Relaxed surfaces of TlRh3O6 (Cmcm)

Miller indices refer to the conventional cell with roughly a = 9.2 Å, b = 5.3 Å, c = 12.5 Å. A slab's termination, or an adsorbate's site, needn't be the most stable one. Unless it was free, the lattice is the bulk crystal's, which may come from another functional.

A (001) slab (24 O, 12 Rh and 4 Tl atoms), relaxed in r2SCAN:
40
Lattice="5.2841 0 0 -0.0175 9.1625 0 0 0 27.1417" pbc="T T F"
Tl 0.841 7.625 7.492
O 1.768 3.052 9.394
O 1.733 6.132 9.39
O 4.402 7.634 9.408
O 1.734 9.132 9.381
O 4.411 1.52 9.461
O 4.398 4.591 9.46
Rh 2.634 1.531 10.348
Rh 0.004 0.007 10.403
Rh 0.019 3.059 10.352
Rh 2.624 4.573 10.358
Rh 5.27 6.101 10.411
Rh 2.625 7.635 10.405
O 3.524 0.018 11.339
O 3.521 3.044 11.311
O 3.492 6.098 11.345
O 0.877 1.537 11.357
O 0.88 4.585 11.368
O 0.876 7.63 11.372
Tl 4.4 1.537 13.558
Tl 1.749 6.118 13.584
O 3.531 0.004 15.774
O 0.859 1.517 15.797
O 3.527 3.049 15.769
O 0.873 4.6 15.803
O 3.51 6.118 15.785
O 0.87 7.625 15.83
Rh 2.637 1.52 16.73
Rh 5.276 3.053 16.737
Rh 2.638 4.589 16.739
Rh 5.267 6.112 16.794
Rh 2.652 7.64 16.79
Rh 5.258 9.154 16.784
O 1.764 0.01 17.681
O 1.769 3.052 17.734
O 1.761 6.102 17.681
O 4.401 7.634 17.747
O 4.384 1.55 17.752
O 4.384 4.551 17.76
Tl 3.492 3.044 19.649

A (001) slab (12 O, 6 Rh and 2 Tl atoms, net moment 1.1 μB), relaxed in r2SCAN with the first 7 atoms held:
20
Lattice="5.2841 0 0 -2.6333 4.5812 0 0 0 24.9313" pbc="T T F"
Tl 0.884 1.528 11.361
O 1.754 0.015 13.571
O -0.862 1.528 13.571
O 1.761 3.044 13.59
Rh 0 0 14.546
Rh 2.651 1.523 14.546
Rh 0 3.058 14.546
O 3.526 3.051 7.249
O 0.888 4.577 7.249
O 0.882 1.524 7.266
Rh 2.648 1.524 8.164
Rh 0.002 3.056 8.164
Rh 2.647 4.575 8.164
O 1.761 3.044 9.15
O 1.755 0.008 9.152
O -0.868 1.526 9.152
O 0.892 1.542 15.555
O 3.509 3.053 15.559
O 0.898 4.564 15.559
Tl 1.768 3.056 17.39
